Relaxed structures: I4/mmm SnF4(001) on I4/mmm KrF2(112)

6 cells of SnF4(001) on 4 of KrF2(112), with [110] along [1-10]; the film is strained by −0.1% and −1.2% in the plane and +0.4% along its normal. The learned potential PET-MAD placed the film on the substrate, for up to three pairs of terminations. DFT then relaxed up to 6 Å on each side of the interface, with the rest of the substrate held and the rest of the film rigid, and the same atoms of each slab alone.

The interface (192 F, 36 Kr and 30 Sn atoms), relaxed in r2SCAN+rVV10:
258
Lattice="0 5.6766 0 -17.2316 0 0 0 0 56" pbc="T T F"
F -13.92 0.076 7.581
F -9.613 0.076 7.581
F -5.305 0.076 7.581
F -0.997 0.076 7.581
Kr -15.306 0.078 8.867
Kr -10.998 0.078 8.867
Kr -6.69 0.078 8.867
Kr -2.382 0.078 8.867
F -16.094 2.919 9.931
F -11.786 2.919 9.931
F -7.478 2.919 9.931
F -3.17 2.919 9.931
F -16.704 0.074 10.169
F -12.396 0.074 10.169
F -8.088 0.074 10.169
F -3.78 0.074 10.169
Kr -13.149 2.903 11.28
Kr -8.842 2.903 11.28
Kr -4.534 2.903 11.28
Kr -0.226 2.903 11.28
F -14.389 0.055 12.105
F -10.081 0.055 12.105
F -5.773 0.055 12.105
F -1.465 0.055 12.105
F -14.5 2.885 12.614
F -10.192 2.885 12.614
F -5.884 2.885 12.614
F -1.576 2.885 12.614
Kr -15.683 0.028 13.507
Kr -11.375 0.028 13.507
Kr -7.067 0.028 13.507
Kr -2.759 0.028 13.507
F -16.524 2.838 14.517
F -12.216 2.838 14.517
F -7.908 2.838 14.517
F -3.6 2.838 14.517
F -16.97 0 14.908
F -12.662 0 14.908
F -8.354 0 14.908
F -4.047 0 14.908
Kr -13.658 2.838 15.78
Kr -9.35 2.838 15.78
Kr -5.042 2.838 15.78
Kr -0.735 2.838 15.78
F -14.654 0 16.652
F -10.346 0 16.652
F -6.038 0 16.652
F -1.73 0 16.652
F -15.1 2.838 17.043
F -10.792 2.838 17.043
F -6.484 2.838 17.043
F -2.176 2.838 17.043
Kr -16.096 0 17.915
Kr -11.788 0 17.915
Kr -7.48 0 17.915
Kr -3.172 0 17.915
F -17.092 2.838 18.787
F -12.784 2.838 18.787
F -8.476 2.838 18.787
F -4.168 2.838 18.787
F -13.23 0 19.178
F -8.922 0 19.178
F -4.614 0 19.178
F -0.306 0 19.178
Kr -14.226 2.838 20.05
Kr -9.918 2.838 20.05
Kr -5.61 2.838 20.05
Kr -1.302 2.838 20.05
F -15.222 0 20.922
F -10.914 0 20.922
F -6.606 0 20.922
F -2.298 0 20.922
F -15.668 2.838 21.313
F -11.36 2.838 21.313
F -7.052 2.838 21.313
F -2.744 2.838 21.313
Kr -8.021 0.096 22.201
Kr -3.663 0.076 22.25
Kr -16.638 5.557 22.196
Kr -12.262 5.557 22.263
F -13.305 2.602 23.172
F -8.962 3.006 23.229
F -4.698 3.032 23.22
F -0.28 2.642 23.266
F -9.432 0.188 23.465
F -0.822 5.454 23.453
F -5.002 0.173 23.602
F -13.592 5.418 23.619
Kr -14.654 2.366 24.495
Kr -1.712 2.501 24.504
Kr -10.377 3.089 24.492
Kr -6.098 3.197 24.505
F -7.338 0.591 25.571
F -16.035 4.878 25.566
F -3.165 2.336 25.724
F -11.809 3.177 25.745
F -10.994 0.274 25.798
F -15.962 2.063 25.835
F -7.469 3.398 25.799
F -2.042 5.354 26.036
Kr -3.638 4.99 27.006
Kr -12.361 0.555 27.086
Kr -7.508 0.866 27.43
Kr -16.15 4.573 27.422
F -5.212 4.525 27.969
F -13.709 0.907 28.384
F -16.381 1.343 29.149
F -4.675 1.359 29.126
F -13.284 3.966 29.113
F -7.733 4.016 29.145
F -10.448 1.294 29.184
F -1.845 4.043 29.183
F -7.625 1.15 29.323
F -16.227 4.239 29.309
F -11.911 5.499 30.927
F -3.304 5.508 30.928
Sn -16.229 1.25 31.02
Sn -4.75 1.252 31.005
F -14.777 2.651 31.019
F -11.913 2.668 31.025
F -6.157 2.69 31.023
F -3.298 2.67 31.026
Sn -13.366 4.087 30.991
Sn -7.615 4.089 31.019
F -6.092 5.422 30.966
F -14.711 5.592 30.982
Sn -10.477 1.249 31.071
F -9.069 2.682 31.117
F -0.447 2.666 31.121
Sn -1.859 4.09 31.07
F -9.121 5.436 31.072
F -0.511 5.584 31.07
F -16.194 1.224 32.912
F -4.75 1.219 32.895
F -13.362 4.119 32.881
F -7.58 4.117 32.911
F -10.512 1.217 32.959
F -7.613 1.249 32.986
F -13.341 1.262 32.99
F -1.889 1.261 32.991
F -16.23 4.094 32.986
F -10.5 4.076 32.991
F -4.726 4.078 32.989
F -1.904 4.123 32.959
Sn -13.357 1.251 34.879
Sn -7.613 1.251 34.879
Sn -1.869 1.251 34.879
F -14.795 2.668 34.878
F -11.921 2.67 34.879
F -9.051 2.668 34.878
F -6.177 2.67 34.879
F -3.307 2.668 34.878
F -0.433 2.67 34.879
Sn -16.228 4.09 34.879
Sn -10.485 4.09 34.879
Sn -4.741 4.09 34.879
F -14.793 5.508 34.879
F -11.923 5.507 34.878
F -9.049 5.508 34.879
F -6.179 5.507 34.878
F -3.305 5.508 34.879
F -0.435 5.507 34.878
F -13.358 1.249 36.781
F -7.614 1.249 36.781
F -1.87 1.249 36.781
F -16.23 1.251 36.794
F -10.486 1.251 36.794
F -4.742 1.251 36.794
F -16.23 4.087 36.781
F -13.358 4.089 36.794
F -10.486 4.087 36.781
F -7.614 4.089 36.794
F -4.742 4.087 36.781
F -1.87 4.089 36.794
Sn -16.228 1.251 38.697
Sn -10.485 1.251 38.697
Sn -4.741 1.251 38.697
F -14.793 2.67 38.696
F -11.923 2.668 38.695
F -9.049 2.67 38.696
F -6.179 2.668 38.695
F -3.305 2.67 38.696
F -0.435 2.668 38.695
Sn -13.357 4.09 38.697
Sn -7.613 4.09 38.697
Sn -1.869 4.09 38.697
F -14.795 5.507 38.695
F -11.921 5.508 38.696
F -9.051 5.507 38.695
F -6.177 5.508 38.696
F -3.307 5.507 38.695
F -0.433 5.508 38.696
F -16.23 1.249 40.598
F -10.486 1.249 40.598
F -4.742 1.249 40.598
F -13.358 1.251 40.611
F -7.614 1.251 40.611
F -1.87 1.251 40.611
F -16.23 4.089 40.611
F -13.358 4.087 40.598
F -10.486 4.089 40.611
F -7.614 4.087 40.598
F -4.742 4.089 40.611
F -1.87 4.087 40.598
Sn -13.357 1.251 42.514
Sn -7.613 1.251 42.514
Sn -1.869 1.251 42.514
F -14.795 2.668 42.512
F -11.921 2.67 42.513
F -9.051 2.668 42.512
F -6.177 2.67 42.513
F -3.307 2.668 42.512
F -0.433 2.67 42.513
Sn -16.228 4.09 42.514
Sn -10.485 4.09 42.514
Sn -4.741 4.09 42.514
F -14.793 5.508 42.513
F -11.923 5.507 42.512
F -9.049 5.508 42.513
F -6.179 5.507 42.512
F -3.305 5.508 42.513
F -0.435 5.507 42.512
F -13.367 1.248 44.407
F -7.623 1.248 44.407
F -1.879 1.248 44.407
F -16.238 4.087 44.407
F -10.495 4.087 44.407
F -4.751 4.087 44.407
F -16.241 1.253 44.539
F -10.498 1.253 44.539
F -4.754 1.253 44.539
F -13.369 4.091 44.539
F -7.626 4.091 44.539
F -1.882 4.091 44.539
Sn -16.235 1.249 46.432
Sn -10.492 1.249 46.432
Sn -4.748 1.249 46.432
F -14.8 2.67 46.446
F -11.929 2.669 46.444
F -9.056 2.67 46.446
F -6.185 2.669 46.444
F -3.313 2.67 46.446
F -0.441 2.669 46.444
Sn -13.364 4.087 46.432
Sn -7.62 4.087 46.432
Sn -1.876 4.087 46.432
F -14.801 5.507 46.444
F -11.929 5.508 46.446
F -9.057 5.507 46.444
F -6.185 5.508 46.446
F -3.313 5.507 46.444
F -0.441 5.508 46.446
F -16.238 1.248 48.311
F -10.494 1.248 48.311
F -4.75 1.248 48.311
F -13.366 4.086 48.311
F -7.622 4.086 48.311
F -1.878 4.086 48.311

The strained slab of I4/mmm SnF4(001) alone (120 F and 30 Sn atoms), relaxed in r2SCAN+rVV10:
150
Lattice="0 5.6766 0 -17.2316 0 0 0 0 33.6" pbc="T T F"
F -16.229 1.247 7.274
F -10.485 1.246 7.272
F -4.741 1.245 7.273
F -13.361 4.082 7.274
F -7.615 4.08 7.273
F -1.872 4.081 7.274
Sn -16.231 1.245 9.146
Sn -10.487 1.243 9.144
Sn -4.743 1.244 9.145
F -12.036 2.548 9.118
F -6.291 2.548 9.119
F -0.548 2.549 9.121
F -14.909 2.779 9.123
F -9.163 2.776 9.12
F -3.42 2.777 9.123
Sn -13.359 4.083 9.147
Sn -7.614 4.082 9.146
Sn -1.871 4.082 9.146
F -11.809 5.386 9.119
F -6.064 5.385 9.118
F -0.32 5.386 9.117
F -14.682 5.615 9.119
F -8.937 5.615 9.118
F -3.194 5.615 9.115
F -16.231 1.245 11.036
F -10.486 1.236 11.035
F -4.745 1.242 11.036
F -13.36 4.085 11.037
F -7.611 4.081 11.036
F -1.869 4.077 11.037
F -13.359 1.248 11.105
F -7.615 1.252 11.105
F -1.872 1.254 11.105
F -16.23 4.086 11.105
F -10.487 4.092 11.105
F -4.745 4.087 11.105
Sn -13.358 1.249 12.995
Sn -7.614 1.249 12.995
Sn -1.87 1.249 12.995
F -14.796 2.666 12.994
F -11.923 2.667 12.994
F -9.053 2.666 12.994
F -6.179 2.667 12.994
F -3.309 2.666 12.994
F -0.435 2.667 12.994
Sn -16.23 4.087 12.995
Sn -10.486 4.087 12.995
Sn -4.742 4.087 12.995
F -14.795 5.506 12.994
F -11.925 5.504 12.994
F -9.051 5.506 12.994
F -6.181 5.504 12.994
F -3.307 5.506 12.994
F -0.437 5.504 12.994
F -16.232 1.248 14.91
F -13.36 1.246 14.897
F -10.488 1.248 14.91
F -7.616 1.246 14.897
F -4.744 1.248 14.91
F -1.872 1.246 14.897
F -16.231 4.085 14.897
F -13.36 4.087 14.91
F -10.488 4.085 14.897
F -7.616 4.087 14.91
F -4.744 4.085 14.897
F -1.872 4.087 14.91
Sn -16.23 1.249 16.812
Sn -10.486 1.249 16.812
Sn -4.742 1.249 16.812
F -14.795 2.667 16.812
F -11.925 2.666 16.811
F -9.051 2.667 16.812
F -6.181 2.666 16.811
F -3.307 2.667 16.812
F -0.437 2.666 16.811
Sn -13.358 4.087 16.812
Sn -7.614 4.087 16.812
Sn -1.87 4.087 16.812
F -14.796 5.504 16.811
F -11.923 5.506 16.812
F -9.053 5.504 16.811
F -6.179 5.506 16.812
F -3.309 5.504 16.811
F -0.435 5.506 16.812
F -16.231 1.246 18.714
F -13.36 1.248 18.727
F -10.488 1.246 18.714
F -7.616 1.248 18.727
F -4.744 1.246 18.714
F -1.872 1.248 18.727
F -16.232 4.087 18.727
F -13.36 4.085 18.714
F -10.488 4.087 18.727
F -7.616 4.085 18.714
F -4.744 4.087 18.727
F -1.872 4.085 18.714
Sn -13.358 1.249 20.63
Sn -7.614 1.249 20.63
Sn -1.87 1.249 20.63
F -14.796 2.666 20.628
F -11.923 2.667 20.629
F -9.053 2.666 20.628
F -6.179 2.667 20.629
F -3.309 2.666 20.628
F -0.435 2.667 20.629
Sn -16.23 4.087 20.63
Sn -10.486 4.087 20.63
Sn -4.742 4.087 20.63
F -14.795 5.506 20.629
F -11.925 5.504 20.628
F -9.051 5.506 20.629
F -6.181 5.504 20.628
F -3.307 5.506 20.629
F -0.437 5.504 20.628
F -13.368 1.246 22.523
F -7.624 1.246 22.523
F -1.88 1.246 22.523
F -16.24 4.084 22.523
F -10.496 4.084 22.523
F -4.752 4.084 22.523
F -16.243 1.251 22.655
F -10.499 1.251 22.655
F -4.755 1.251 22.655
F -13.371 4.089 22.655
F -7.627 4.089 22.655
F -1.883 4.089 22.655
Sn -16.237 1.246 24.548
Sn -10.493 1.246 24.548
Sn -4.749 1.246 24.548
Sn -13.365 4.085 24.548
Sn -7.621 4.085 24.548
Sn -1.877 4.085 24.548
F -14.802 2.667 24.562
F -11.93 2.667 24.56
F -9.058 2.667 24.562
F -6.186 2.667 24.56
F -3.314 2.667 24.562
F -0.443 2.667 24.56
F -14.802 5.505 24.56
F -11.93 5.505 24.562
F -9.058 5.505 24.56
F -6.186 5.505 24.562
F -3.314 5.505 24.56
F -0.442 5.505 24.562
F -16.239 1.245 26.427
F -10.495 1.245 26.427
F -4.752 1.245 26.427
F -13.367 4.084 26.427
F -7.623 4.084 26.427
F -1.88 4.084 26.427
